Relaxed structures from a DFT study of Cl at the Σ13 (510)[001] symmetric tilt grain boundary in bcc Mo

They can include metastable forms and reference structures, such as a clean host or a free molecule. Learned potentials proposed many of the starting structures, and made any amorphous part.

A periodic cell (1 Cl and 126 Mo atoms), relaxed in r2SCAN with the first 18 atoms held:
127
Lattice="4.7262 8.0329 0 -4.7262 8.0329 0 0 0 26.3832" pbc="T T T"
Mo -3.151 6.823 0
Mo 0 6.823 0
Mo 3.151 6.823 0
Mo -3.151 9.971 0
Mo 0 9.97 0
Mo 3.151 9.97 0
Mo 0 3.778 1.269
Mo -1.575 11.81 1.269
Mo 1.575 11.81 1.269
Mo 0 0.577 1.606
Mo -1.575 8.61 1.606
Mo 1.575 8.61 1.606
Mo 0 0.577 24.777
Mo -1.575 8.61 24.777
Mo 1.575 8.61 24.777
Mo 0 3.778 25.114
Mo -1.575 11.81 25.114
Mo 1.575 11.81 25.114
Mo -1.576 5.631 2.172
Mo 1.575 5.63 2.173
Mo -0.001 13.663 2.177
Mo -3.152 10.491 2.963
Mo 0 10.491 2.963
Mo 3.151 10.491 2.962
Mo -3.151 7.408 3.432
Mo 0 7.406 3.432
Mo 3.15 7.409 3.433
Mo 0 4.349 4.147
Mo -1.576 12.384 4.147
Mo 1.574 12.384 4.147
Mo -0.001 1.219 4.71
Mo -1.575 9.257 4.71
Mo 1.573 9.257 4.71
Mo -1.576 6.182 5.298
Mo 1.575 6.182 5.298
Mo -0.001 14.211 5.296
Mo -1.578 3.089 5.956
Mo 1.575 3.088 5.956
Mo -0.002 11.12 5.957
Mo -3.152 8.031 6.558
Mo -0.001 8.034 6.555
Mo 3.15 8.032 6.558
Mo -0.002 4.954 7.168
Mo -1.574 12.989 7.174
Mo 1.57 12.988 7.174
Mo -0.004 1.853 7.781
Mo -1.578 9.883 7.796
Mo 1.573 9.883 7.796
Mo -1.577 6.804 8.403
Mo 1.573 6.805 8.403
Mo -0.002 14.848 8.393
Mo -1.574 3.691 8.972
Mo 1.569 3.691 8.971
Mo -0.003 11.729 8.981
Mo -3.147 8.646 9.673
Mo 3.143 8.647 9.674
Mo -0.002 8.65 9.672
Mo -3.158 5.576 10.204
Mo -0.004 5.587 10.181
Mo 3.152 5.578 10.204
Mo -0.006 2.401 10.778
Mo -1.567 10.46 10.874
Mo 1.557 10.462 10.876
Mo -1.558 7.468 11.537
Mo 1.559 7.468 11.538
Mo 0 15.486 11.511
Mo -1.624 4.328 11.891
Mo 1.609 4.329 11.888
Mo -0.01 12.283 11.935
Cl 0.005 2.555 13.193
Mo 0.002 6.14 13.193
Mo -3.17 6.162 13.192
Mo 3.176 6.161 13.193
Mo -2.7 9.3 13.194
Mo 2.704 9.303 13.189
Mo 0.003 9.404 13.192
Mo -1.605 4.328 14.496
Mo 1.629 4.329 14.495
Mo 0.014 12.284 14.451
Mo -1.553 7.468 14.847
Mo 1.565 7.469 14.845
Mo 0.006 15.487 14.873
Mo -1.553 10.463 15.508
Mo 1.571 10.461 15.509
Mo 0.009 2.401 15.607
Mo -3.147 5.578 16.18
Mo 0.007 5.588 16.204
Mo 3.162 5.577 16.18
Mo -3.138 8.646 16.71
Mo 3.152 8.646 16.71
Mo 0.006 8.651 16.713
Mo -1.565 3.692 17.413
Mo 1.579 3.691 17.413
Mo 0.007 11.73 17.405
Mo -1.569 6.807 17.981
Mo 1.58 6.807 17.981
Mo 0.006 14.85 17.992
Mo 0.004 1.855 18.603
Mo -1.571 9.885 18.588
Mo 1.58 9.885 18.588
Mo 0.004 4.955 19.216
Mo -1.568 12.989 19.209
Mo 1.576 12.988 19.209
Mo -3.146 8.032 19.825
Mo 0.005 8.034 19.829
Mo 3.155 8.033 19.826
Mo -1.571 3.09 20.428
Mo 1.581 3.089 20.428
Mo 0.005 11.121 20.428
Mo -1.571 6.183 21.086
Mo 1.58 6.182 21.086
Mo 0.005 14.212 21.088
Mo 0.004 1.219 21.673
Mo -1.571 9.257 21.673
Mo 1.578 9.257 21.673
Mo 0.004 4.349 22.235
Mo -1.571 12.385 22.236
Mo 1.578 12.384 22.236
Mo -3.148 7.409 22.951
Mo 0.003 7.407 22.952
Mo 3.153 7.41 22.951
Mo -3.148 10.492 23.421
Mo 0.003 10.491 23.421
Mo 3.154 10.492 23.421
Mo -1.574 5.631 24.212
Mo 1.577 5.631 24.211
Mo 0.001 13.663 24.208

A periodic cell (1 Cl and 125 Mo atoms), relaxed in r2SCAN with the first 18 atoms held:
126
Lattice="4.7262 8.0329 0 -4.7262 8.0329 0 0 0 26.3832" pbc="T T T"
Mo -3.151 6.823 0
Mo 0 6.823 0
Mo 3.151 6.823 0
Mo -3.151 9.971 0
Mo 0 9.97 0
Mo 3.151 9.97 0
Mo 0 3.778 1.269
Mo -1.575 11.81 1.269
Mo 1.575 11.81 1.269
Mo 0 0.577 1.606
Mo -1.575 8.61 1.606
Mo 1.575 8.61 1.606
Mo 0 0.577 24.777
Mo -1.575 8.61 24.777
Mo 1.575 8.61 24.777
Mo 0 3.778 25.114
Mo -1.575 11.81 25.114
Mo 1.575 11.81 25.114
Mo -1.575 5.63 2.197
Mo 1.575 5.63 2.188
Mo -0.001 13.663 2.195
Mo -3.15 10.494 2.978
Mo 0 10.494 2.973
Mo 3.15 10.494 2.973
Mo -3.15 7.409 3.446
Mo 0.001 7.411 3.454
Mo 3.152 7.411 3.454
Mo 0.001 4.35 4.17
Mo -1.575 12.383 4.17
Mo 1.575 12.383 4.167
Mo 0.003 1.225 4.734
Mo -1.577 9.257 4.733
Mo 1.576 9.259 4.739
Mo -1.575 6.187 5.337
Mo 1.576 6.187 5.319
Mo 0.001 14.22 5.335
Mo -1.578 3.087 5.981
Mo 1.575 3.099 5.994
Mo 0.002 11.121 5.981
Mo -3.151 8.042 6.581
Mo 0.002 8.032 6.598
Mo 3.148 8.032 6.597
Mo 0.001 4.956 7.199
Mo -1.577 12.989 7.2
Mo 1.576 12.989 7.199
Mo -0.002 1.848 7.827
Mo -1.575 9.881 7.828
Mo 1.575 9.89 7.853
Mo 1.575 6.805 8.446
Mo -1.57 6.81 8.459
Mo -0.006 14.843 8.458
Mo -1.576 3.69 9.005
Mo 1.575 3.731 9.033
Mo -0.001 11.723 9.003
Mo -3.151 8.658 9.698
Mo 0.009 8.659 9.729
Mo 3.141 8.659 9.729
Mo -3.153 5.585 10.214
Mo 0.008 5.58 10.235
Mo 3.139 5.582 10.234
Mo -0.023 2.457 10.866
Mo -1.555 10.491 10.864
Mo 1.573 10.422 10.98
Mo 1.577 7.439 11.569
Mo -1.577 7.494 11.588
Mo 0.004 15.528 11.587
Mo -1.619 4.262 11.909
Mo 0.035 12.299 11.907
Cl 1.576 3.262 12.379
Mo -3.149 6.092 13.191
Mo -0.004 6.105 13.168
Mo 3.159 6.107 13.169
Mo 0.015 9.276 13.23
Mo 3.136 9.275 13.233
Mo -3.151 9.162 13.393
Mo -1.558 4.257 14.448
Mo 1.579 4.331 14.449
Mo -0.006 12.291 14.447
Mo -1.562 7.424 14.813
Mo 1.579 7.454 14.784
Mo -0.005 15.457 14.814
Mo -0.006 2.399 15.436
Mo -1.56 10.433 15.433
Mo 1.579 10.44 15.38
Mo -3.147 5.565 16.17
Mo 0.016 5.561 16.165
Mo 3.142 5.56 16.165
Mo 0.009 8.645 16.646
Mo 3.147 8.645 16.646
Mo -3.148 8.651 16.671
Mo -1.573 3.682 17.364
Mo 1.579 3.688 17.369
Mo 0.004 11.715 17.365
Mo -1.573 6.807 17.942
Mo 1.578 6.806 17.939
Mo 0.003 14.839 17.941
Mo 0.003 1.845 18.537
Mo -1.573 9.878 18.536
Mo 1.578 9.88 18.527
Mo 0.002 4.945 19.183
Mo -1.572 12.978 19.183
Mo 1.578 12.974 19.185
Mo -3.148 8.025 19.798
Mo 0.002 8.029 19.792
Mo 3.153 8.028 19.792
Mo -1.573 3.082 20.399
Mo 1.578 3.078 20.398
Mo 0.004 11.115 20.399
Mo -1.573 6.179 21.059
Mo 1.578 6.177 21.058
Mo 0.003 14.211 21.059
Mo 0.002 1.22 21.648
Mo -1.573 9.253 21.647
Mo 1.578 9.253 21.645
Mo 0.002 4.345 22.215
Mo -1.573 12.378 22.215
Mo 1.577 12.377 22.214
Mo -3.149 7.408 22.933
Mo 0.001 7.408 22.933
Mo 3.152 7.409 22.932
Mo -3.149 10.492 23.409
Mo 0.002 10.491 23.41
Mo 3.152 10.491 23.409
Mo -1.575 5.629 24.191
Mo 1.576 5.63 24.193
Mo 0.001 13.661 24.19

A periodic cell (1 Cl and 126 Mo atoms), relaxed in r2SCAN with the first 18 atoms held:
127
Lattice="4.7262 8.0329 0 -4.7262 8.0329 0 0 0 26.3832" pbc="T T T"
Mo -3.151 6.823 0
Mo 0 6.823 0
Mo 3.151 6.823 0
Mo -3.151 9.971 0
Mo 0 9.97 0
Mo 3.151 9.97 0
Mo 0 3.778 1.269
Mo -1.575 11.81 1.269
Mo 1.575 11.81 1.269
Mo 0 0.577 1.606
Mo -1.575 8.61 1.606
Mo 1.575 8.61 1.606
Mo 0 0.577 24.777
Mo -1.575 8.61 24.777
Mo 1.575 8.61 24.777
Mo 0 3.778 25.114
Mo -1.575 11.81 25.114
Mo 1.575 11.81 25.114
Mo -1.576 5.634 2.164
Mo 1.574 5.632 2.166
Mo -0.001 13.664 2.17
Mo -3.151 10.494 2.955
Mo -0.001 10.494 2.957
Mo 3.149 10.495 2.955
Mo -3.151 7.41 3.422
Mo -0.001 7.411 3.425
Mo 3.148 7.41 3.422
Mo -0.002 4.357 4.138
Mo -1.576 12.389 4.14
Mo 1.572 12.389 4.139
Mo -0.002 1.222 4.689
Mo -1.576 9.26 4.702
Mo 1.572 9.26 4.703
Mo -1.578 6.189 5.288
Mo 1.573 6.189 5.289
Mo -0.002 14.22 5.288
Mo -1.582 3.099 5.938
Mo 1.574 3.099 5.937
Mo -0.004 11.13 5.949
Mo -3.153 8.039 6.536
Mo -0.004 8.041 6.546
Mo 3.147 8.039 6.536
Mo -0.005 4.97 7.156
Mo -1.575 13 7.163
Mo 1.565 13 7.162
Mo -0.006 1.86 7.723
Mo -1.574 9.896 7.782
Mo 1.562 9.896 7.783
Mo -1.577 6.815 8.396
Mo 1.566 6.815 8.397
Mo -0.006 14.848 8.387
Mo -1.594 3.718 8.939
Mo 1.579 3.716 8.939
Mo -0.007 11.739 8.98
Mo -3.13 8.651 9.603
Mo 3.118 8.651 9.604
Mo -0.006 8.666 9.678
Mo -3.161 5.584 10.196
Mo -0.009 5.61 10.192
Mo 3.143 5.584 10.197
Mo -0.01 2.521 10.624
Mo -1.582 10.453 10.872
Mo 1.561 10.455 10.871
Mo -1.569 7.467 11.527
Mo 1.561 7.466 11.53
Mo -0.003 15.509 11.48
Mo -1.642 4.286 11.908
Mo 1.612 4.284 11.904
Mo -0.015 12.278 11.925
Cl 0.006 1.536 12.67
Mo 0 6.108 13.194
Mo -3.152 6.151 13.196
Mo 3.152 6.15 13.197
Mo 0 9.407 13.225
Mo -2.613 9.38 13.57
Mo 2.618 9.376 13.559
Mo -1.558 4.286 14.484
Mo 1.588 4.288 14.484
Mo 0.015 12.303 14.453
Mo -1.532 7.436 14.887
Mo 1.543 7.437 14.885
Mo 0.004 15.465 14.915
Mo 0.011 2.435 15.545
Mo -1.522 10.474 15.57
Mo 1.543 10.472 15.567
Mo -3.149 5.57 16.199
Mo 0.008 5.564 16.217
Mo 3.166 5.569 16.2
Mo -3.141 8.654 16.731
Mo 3.155 8.654 16.73
Mo 0.007 8.64 16.762
Mo -1.56 3.704 17.428
Mo 1.574 3.704 17.427
Mo 0.007 11.741 17.44
Mo -1.574 6.803 18
Mo 1.586 6.803 18
Mo 0.006 14.849 17.995
Mo 0.005 1.855 18.596
Mo -1.575 9.883 18.615
Mo 1.585 9.884 18.614
Mo 0.005 4.95 19.232
Mo -1.569 12.987 19.226
Mo 1.58 12.986 19.225
Mo -3.146 8.03 19.841
Mo 0.005 8.027 19.846
Mo 3.156 8.03 19.841
Mo -1.569 3.087 20.442
Mo 1.58 3.087 20.441
Mo 0.005 11.118 20.448
Mo -1.57 6.181 21.101
Mo 1.58 6.18 21.101
Mo 0.005 14.212 21.096
Mo 0.005 1.22 21.679
Mo -1.571 9.253 21.685
Mo 1.58 9.253 21.685
Mo 0.005 4.349 22.245
Mo -1.571 12.383 22.243
Mo 1.58 12.383 22.243
Mo -3.148 7.407 22.959
Mo 0.003 7.407 22.962
Mo 3.154 7.407 22.959
Mo -3.148 10.49 23.427
Mo 0.003 10.49 23.428
Mo 3.154 10.49 23.428
Mo -1.575 5.63 24.219
Mo 1.577 5.63 24.22
Mo 0.001 13.664 24.218

A periodic cell (1 Cl and 126 Mo atoms), relaxed in r2SCAN with the first 18 atoms held:
127
Lattice="4.7262 8.0329 0 -4.7262 8.0329 0 0 0 26.3832" pbc="T T T"
Mo -3.151 6.823 0
Mo 0 6.823 0
Mo 3.151 6.823 0
Mo -3.151 9.971 0
Mo 0 9.97 0
Mo 3.151 9.97 0
Mo 0 3.778 1.269
Mo -1.575 11.81 1.269
Mo 1.575 11.81 1.269
Mo 0 0.577 1.606
Mo -1.575 8.61 1.606
Mo 1.575 8.61 1.606
Mo 0 0.577 24.777
Mo -1.575 8.61 24.777
Mo 1.575 8.61 24.777
Mo 0 3.778 25.114
Mo -1.575 11.81 25.114
Mo 1.575 11.81 25.114
Mo -1.577 5.634 2.169
Mo 1.574 5.633 2.169
Mo -0.002 13.667 2.168
Mo -3.152 10.498 2.957
Mo -0.002 10.498 2.957
Mo 3.149 10.498 2.958
Mo -3.153 7.415 3.428
Mo -0.002 7.415 3.423
Mo 3.149 7.415 3.427
Mo -0.003 4.362 4.143
Mo -1.578 12.396 4.144
Mo 1.573 12.396 4.14
Mo -0.004 1.234 4.704
Mo -1.578 9.268 4.701
Mo 1.572 9.27 4.704
Mo -1.58 6.198 5.292
Mo 1.571 6.199 5.289
Mo -0.004 14.229 5.291
Mo -1.58 3.107 5.946
Mo 1.568 3.106 5.942
Mo -0.005 11.139 5.941
Mo -0.004 8.049 6.541
Mo 3.147 8.051 6.548
Mo -3.157 8.052 6.551
Mo -0.007 4.977 7.159
Mo -1.582 13.01 7.164
Mo 1.568 13.01 7.158
Mo -0.009 1.874 7.781
Mo -1.587 9.903 7.765
Mo 1.571 9.908 7.781
Mo -1.587 6.832 8.394
Mo 1.57 6.837 8.392
Mo -0.006 14.869 8.388
Mo 1.553 3.729 8.949
Mo -1.568 3.726 8.961
Mo -0.004 11.769 8.951
Mo -0.003 8.667 9.636
Mo -3.154 8.676 9.659
Mo 3.146 8.682 9.663
Mo -3.169 5.607 10.185
Mo -0.021 5.639 10.18
Mo 3.149 5.614 10.186
Mo -0.002 2.486 10.827
Mo -1.545 10.504 10.776
Mo 1.536 10.501 10.836
Mo 1.566 7.486 11.519
Mo -0.01 15.462 11.475
Mo -1.584 7.509 11.55
Mo -1.576 4.33 11.893
Mo 1.535 4.36 11.873
Mo -0.046 12.284 11.944
Mo 2.674 9.588 12.897
Mo -3.142 6.085 13.196
Mo 3.126 6.141 13.208
Mo -0.018 6.156 13.2
Mo 0.122 9.335 13.23
Mo -2.298 10.051 13.159
Cl 0.26 1.138 13.383
Mo -1.583 4.236 14.464
Mo 1.573 4.336 14.512
Mo -0.018 12.239 14.452
Mo 1.591 7.447 14.872
Mo -1.572 7.462 14.857
Mo 0.023 15.368 14.968
Mo 0.025 2.401 15.542
Mo 1.592 10.425 15.498
Mo -1.538 10.454 15.598
Mo -3.137 5.541 16.2
Mo -0.009 5.579 16.194
Mo 3.16 5.551 16.217
Mo 0.025 8.626 16.73
Mo 3.16 8.615 16.747
Mo -3.118 8.621 16.761
Mo -1.558 3.662 17.404
Mo 1.572 3.678 17.431
Mo 0.017 11.707 17.42
Mo -1.563 6.783 17.991
Mo 1.581 6.788 17.998
Mo 0.012 14.81 18.016
Mo 0.007 1.836 18.603
Mo -1.565 9.863 18.616
Mo 1.584 9.866 18.593
Mo 0.005 4.935 19.218
Mo -1.567 12.967 19.227
Mo 1.584 12.966 19.222
Mo -3.141 8.014 19.841
Mo 0.009 8.014 19.842
Mo 3.159 8.016 19.839
Mo -1.568 3.074 20.434
Mo 1.58 3.073 20.439
Mo 0.009 11.108 20.437
Mo -1.569 6.168 21.094
Mo 1.581 6.168 21.095
Mo 0.006 14.2 21.101
Mo 0.005 1.209 21.679
Mo -1.568 9.242 21.682
Mo 1.581 9.244 21.677
Mo 0.006 4.339 22.24
Mo -1.57 12.373 22.243
Mo 1.582 12.372 22.242
Mo -3.146 7.4 22.959
Mo 0.004 7.4 22.96
Mo 3.154 7.401 22.959
Mo -3.147 10.485 23.426
Mo 0.005 10.484 23.425
Mo 3.156 10.485 23.425
Mo -1.573 5.629 24.217
Mo 1.578 5.63 24.218
Mo 0.002 13.662 24.22

A periodic cell (1 Cl and 126 Mo atoms), relaxed in r2SCAN with the first 18 atoms held:
127
Lattice="4.7262 8.0329 0 -4.7262 8.0329 0 0 0 26.3832" pbc="T T T"
Mo -3.151 6.823 0
Mo 0 6.823 0
Mo 3.151 6.823 0
Mo -3.151 9.971 0
Mo 0 9.97 0
Mo 3.151 9.97 0
Mo 0 3.778 1.269
Mo -1.575 11.81 1.269
Mo 1.575 11.81 1.269
Mo 0 0.577 1.606
Mo -1.575 8.61 1.606
Mo 1.575 8.61 1.606
Mo 0 0.577 24.777
Mo -1.575 8.61 24.777
Mo 1.575 8.61 24.777
Mo 0 3.778 25.114
Mo -1.575 11.81 25.114
Mo 1.575 11.81 25.114
Mo -1.576 5.623 2.166
Mo 1.576 5.623 2.166
Mo 0 13.655 2.171
Mo -3.151 10.471 2.958
Mo 0 10.47 2.959
Mo 3.151 10.471 2.958
Mo -3.152 7.385 3.428
Mo -0.001 7.381 3.423
Mo 3.152 7.385 3.427
Mo 0 4.311 4.147
Mo -1.575 12.347 4.143
Mo 1.575 12.347 4.143
Mo 0 1.185 4.711
Mo -1.577 9.216 4.705
Mo 1.577 9.216 4.705
Mo -1.577 6.135 5.286
Mo 1.575 6.135 5.286
Mo -0.001 14.17 5.294
Mo -1.576 3.038 5.952
Mo 1.573 3.038 5.953
Mo -0.002 11.068 5.952
Mo -0.002 7.965 6.528
Mo -3.154 7.976 6.55
Mo 3.15 7.976 6.551
Mo -0.001 4.882 7.166
Mo -1.575 12.922 7.162
Mo 1.573 12.923 7.162
Mo -0.002 1.788 7.806
Mo -1.582 9.816 7.787
Mo 1.577 9.816 7.787
Mo -1.581 6.727 8.383
Mo 1.578 6.727 8.384
Mo -0.001 14.769 8.409
Mo -1.579 3.616 8.981
Mo 1.576 3.616 8.983
Mo -0.002 11.651 8.966
Mo -0.003 8.556 9.579
Mo -3.166 8.577 9.662
Mo 3.161 8.576 9.661
Mo -3.173 5.473 10.194
Mo -0.003 5.47 10.173
Mo 3.168 5.473 10.195
Mo -0.005 2.337 10.938
Mo -1.601 10.369 10.851
Mo 1.594 10.368 10.85
Mo -1.62 7.32 11.448
Mo 1.617 7.319 11.45
Mo 0 15.457 11.566
Mo -1.582 4.167 11.923
Mo 1.567 4.164 11.927
Mo -0.004 12.242 11.905
Mo -0.003 8.947 12.498
Mo -3.127 6.104 13.166
Mo 0.001 6.051 13.164
Mo 3.13 6.104 13.167
Mo -3.17 9.262 13.23
Mo 3.167 9.262 13.226
Cl 0.005 10.622 13.943
Mo -1.566 4.334 14.487
Mo 1.583 4.335 14.489
Mo 0.005 12.746 14.651
Mo -1.563 7.543 14.791
Mo 1.57 7.545 14.791
Mo 0.004 15.657 14.77
Mo 0.006 2.504 15.448
Mo -1.611 10.546 15.609
Mo 1.621 10.549 15.608
Mo -3.098 5.723 16.243
Mo 0.004 5.652 16.186
Mo 3.105 5.721 16.244
Mo -3.151 8.733 16.696
Mo 3.158 8.732 16.695
Mo 0.004 8.699 16.761
Mo -1.557 3.768 17.43
Mo 1.563 3.769 17.429
Mo 0.004 11.814 17.457
Mo -1.561 6.895 17.994
Mo 1.567 6.896 17.994
Mo 0.003 14.931 17.991
Mo 0.002 1.917 18.57
Mo -1.578 9.959 18.611
Mo 1.583 9.959 18.61
Mo 0.002 5.018 19.223
Mo -1.575 13.058 19.23
Mo 1.58 13.059 19.229
Mo -3.149 8.097 19.835
Mo 0.003 8.093 19.834
Mo 3.153 8.097 19.835
Mo -1.57 3.143 20.439
Mo 1.577 3.142 20.438
Mo 0.003 11.175 20.444
Mo -1.572 6.229 21.091
Mo 1.577 6.229 21.091
Mo 0.002 14.266 21.094
Mo 0.002 1.264 21.672
Mo -1.575 9.295 21.682
Mo 1.58 9.295 21.681
Mo 0.002 4.385 22.24
Mo -1.574 12.422 22.241
Mo 1.578 12.421 22.242
Mo -3.149 7.435 22.956
Mo 0.002 7.433 22.953
Mo 3.152 7.434 22.956
Mo -3.15 10.514 23.425
Mo 0.002 10.513 23.425
Mo 3.153 10.514 23.425
Mo -1.575 5.64 24.215
Mo 1.576 5.641 24.214
Mo 0.001 13.675 24.217

A periodic cell (1 Cl and 125 Mo atoms), relaxed in r2SCAN with the first 18 atoms held:
126
Lattice="4.7262 8.0329 0 -4.7262 8.0329 0 0 0 26.3832" pbc="T T T"
Mo -3.151 6.823 0
Mo 0 6.823 0
Mo 3.151 6.823 0
Mo -3.151 9.971 0
Mo 0 9.97 0
Mo 3.151 9.97 0
Mo 0 3.778 1.269
Mo -1.575 11.81 1.269
Mo 1.575 11.81 1.269
Mo 0 0.577 1.606
Mo -1.575 8.61 1.606
Mo 1.575 8.61 1.606
Mo 0 0.577 24.777
Mo -1.575 8.61 24.777
Mo 1.575 8.61 24.777
Mo 0 3.778 25.114
Mo -1.575 11.81 25.114
Mo 1.575 11.81 25.114
Mo -1.576 5.631 2.191
Mo 1.576 5.631 2.193
Mo 0 13.663 2.187
Mo -3.151 10.495 2.972
Mo 0 10.495 2.972
Mo 3.15 10.496 2.972
Mo -3.151 7.411 3.447
Mo 3.151 7.411 3.447
Mo 0 7.411 3.451
Mo 0 4.354 4.161
Mo -1.574 12.385 4.17
Mo 1.575 12.386 4.171
Mo 0 1.232 4.733
Mo -1.574 9.258 4.729
Mo 1.575 9.259 4.729
Mo -1.573 6.183 5.331
Mo 1.573 6.183 5.33
Mo 0 14.221 5.317
Mo -1.575 3.092 5.974
Mo 1.573 3.092 5.973
Mo -0.001 11.122 5.982
Mo -3.156 8.032 6.573
Mo 0 8.04 6.582
Mo 3.154 8.032 6.572
Mo -0.001 4.949 7.191
Mo -1.575 12.988 7.205
Mo 1.575 12.988 7.206
Mo -0.002 1.868 7.836
Mo -1.579 9.893 7.835
Mo 1.576 9.893 7.836
Mo -1.587 6.831 8.446
Mo 1.584 6.832 8.446
Mo -0.001 14.852 8.435
Mo -1.579 3.704 9.005
Mo 1.577 3.706 9.004
Mo -0.002 11.728 9
Mo -3.136 8.648 9.661
Mo -0.003 8.64 9.711
Mo 3.132 8.648 9.661
Mo -3.152 5.559 10.23
Mo -0.005 5.585 10.187
Mo 3.142 5.56 10.23
Mo -1.525 10.416 10.918
Mo 1.514 10.415 10.918
Mo -1.574 7.449 11.579
Mo 1.572 7.449 11.579
Mo 0.001 15.486 11.551
Cl -0.003 2.055 11.82
Mo -1.548 4.116 11.857
Mo 1.527 4.116 11.856
Mo -0.01 12.271 11.932
Mo -3.15 6.087 13.173
Mo 0.002 6.053 13.162
Mo 3.153 6.09 13.172
Mo 0.001 9.222 13.206
Mo -3.079 9.276 13.488
Mo 3.074 9.281 13.491
Mo -1.584 4.252 14.403
Mo 1.601 4.253 14.401
Mo 0.008 12.283 14.461
Mo -1.561 7.412 14.81
Mo 1.569 7.411 14.812
Mo 0.004 15.477 14.842
Mo -1.566 10.423 15.418
Mo 1.577 10.422 15.42
Mo 0.006 2.434 15.472
Mo 0.004 5.545 16.161
Mo -3.144 5.551 16.166
Mo 3.153 5.55 16.165
Mo -3.144 8.633 16.677
Mo 0.003 8.63 16.664
Mo 3.152 8.633 16.678
Mo -1.573 3.674 17.366
Mo 1.581 3.674 17.364
Mo 0.004 11.703 17.38
Mo -1.572 6.786 17.944
Mo 1.578 6.786 17.944
Mo 0.003 14.827 17.943
Mo -1.572 9.867 18.542
Mo 1.577 9.867 18.541
Mo 0.003 1.835 18.552
Mo 0.003 4.935 19.189
Mo -1.573 12.967 19.187
Mo 1.578 12.966 19.187
Mo -3.148 8.019 19.803
Mo 0.003 8.018 19.796
Mo 3.153 8.02 19.803
Mo -1.573 3.076 20.402
Mo 1.579 3.076 20.401
Mo 0.003 11.106 20.407
Mo -1.572 6.172 21.064
Mo 1.578 6.171 21.063
Mo 0.003 14.204 21.06
Mo 0.003 1.213 21.653
Mo -1.572 9.246 21.651
Mo 1.579 9.246 21.651
Mo 0.003 4.338 22.218
Mo -1.573 12.372 22.217
Mo 1.578 12.372 22.217
Mo -3.149 7.403 22.938
Mo 0.002 7.403 22.936
Mo 3.153 7.403 22.937
Mo -3.148 10.487 23.411
Mo 0.002 10.487 23.413
Mo 3.152 10.488 23.412
Mo -1.575 5.628 24.197
Mo 1.577 5.628 24.197
Mo 0.002 13.661 24.194

A periodic cell (1 Cl and 125 Mo atoms), relaxed in r2SCAN with the first 18 atoms held:
126
Lattice="4.7262 8.0329 0 -4.7262 8.0329 0 0 0 26.3832" pbc="T T T"
Mo -3.151 6.823 0
Mo 0 6.823 0
Mo 3.151 6.823 0
Mo -3.151 9.971 0
Mo 0 9.97 0
Mo 3.151 9.97 0
Mo 0 3.778 1.269
Mo -1.575 11.81 1.269
Mo 1.575 11.81 1.269
Mo 0 0.577 1.606
Mo -1.575 8.61 1.606
Mo 1.575 8.61 1.606
Mo 0 0.577 24.777
Mo -1.575 8.61 24.777
Mo 1.575 8.61 24.777
Mo 0 3.778 25.114
Mo -1.575 11.81 25.114
Mo 1.575 11.81 25.114
Mo -1.576 5.631 2.18
Mo 1.575 5.63 2.183
Mo -0.001 13.663 2.184
Mo -3.151 10.49 2.966
Mo -0.001 10.492 2.97
Mo 3.15 10.493 2.971
Mo -3.151 7.407 3.445
Mo 0 7.408 3.44
Mo 3.15 7.409 3.44
Mo -0.001 4.348 4.159
Mo -1.575 12.381 4.16
Mo 1.575 12.378 4.157
Mo -0.002 1.221 4.722
Mo -1.575 9.254 4.724
Mo 1.575 9.257 4.729
Mo -1.575 6.178 5.309
Mo 1.575 6.183 5.314
Mo -0.001 14.212 5.314
Mo -1.579 3.089 5.98
Mo 1.574 3.085 5.965
Mo -0.002 11.12 5.975
Mo -3.153 8.031 6.573
Mo -0.002 8.033 6.573
Mo 3.148 8.033 6.571
Mo -0.003 4.949 7.188
Mo -1.58 12.984 7.189
Mo 1.573 12.981 7.182
Mo -0.004 1.849 7.811
Mo -1.574 9.885 7.814
Mo 1.572 9.882 7.843
Mo -1.582 6.802 8.408
Mo 1.572 6.811 8.432
Mo -0.004 14.84 8.418
Mo -1.574 3.686 9.023
Mo 1.574 3.682 8.979
Mo 0.001 11.721 9.006
Mo -3.162 8.636 9.688
Mo -0.006 8.655 9.705
Mo 3.143 8.658 9.708
Mo -3.157 5.568 10.204
Mo -0.01 5.599 10.205
Mo 3.146 5.591 10.205
Mo -0.035 2.418 10.866
Mo -1.577 10.447 10.875
Mo 1.552 10.436 10.972
Mo -1.558 7.43 11.516
Mo -0.014 15.508 11.547
Mo 1.575 7.472 11.592
Mo -1.58 4.23 11.94
Mo 1.573 4.349 11.868
Mo 0.014 12.307 11.919
Mo -3.14 6.15 13.192
Mo -0.016 6.106 13.192
Mo 3.186 6.095 13.192
Mo 3.101 9.233 13.195
Mo 0.021 9.28 13.188
Cl -2.651 10.228 13.195
Mo -1.565 4.231 14.448
Mo 1.583 4.351 14.517
Mo 0.028 12.306 14.463
Mo 1.58 7.473 14.791
Mo -0.011 15.508 14.837
Mo -1.554 7.43 14.867
Mo 1.562 10.437 15.411
Mo -0.025 2.417 15.517
Mo -1.57 10.448 15.509
Mo -3.15 5.567 16.18
Mo -0.002 5.6 16.18
Mo 3.154 5.591 16.179
Mo -3.155 8.634 16.695
Mo 0.001 8.655 16.678
Mo 3.149 8.658 16.676
Mo -1.567 3.688 17.362
Mo 1.581 3.682 17.406
Mo 0.007 11.721 17.378
Mo -1.577 6.804 17.977
Mo 1.577 6.813 17.953
Mo 0.002 14.841 17.967
Mo 1.577 9.883 18.54
Mo 0.002 1.85 18.573
Mo -1.569 9.886 18.57
Mo 0.001 4.95 19.196
Mo -1.576 12.985 19.194
Mo 1.577 12.981 19.201
Mo -3.15 8.032 19.81
Mo 0.002 8.033 19.811
Mo 3.152 8.034 19.813
Mo -1.574 3.089 20.404
Mo 1.579 3.086 20.419
Mo 0.003 11.12 20.409
Mo -1.571 6.178 21.075
Mo 1.579 6.183 21.07
Mo 0.004 14.211 21.071
Mo 0.001 1.22 21.661
Mo -1.572 9.253 21.66
Mo 1.578 9.256 21.654
Mo 0.002 4.349 22.224
Mo -1.572 12.381 22.223
Mo 1.578 12.379 22.226
Mo -3.149 7.408 22.94
Mo 0.002 7.409 22.944
Mo 3.152 7.41 22.944
Mo -3.148 10.491 23.417
Mo 0.001 10.492 23.414
Mo 3.152 10.494 23.412
Mo -1.575 5.631 24.204
Mo 1.577 5.63 24.201
Mo 0.001 13.663 24.201
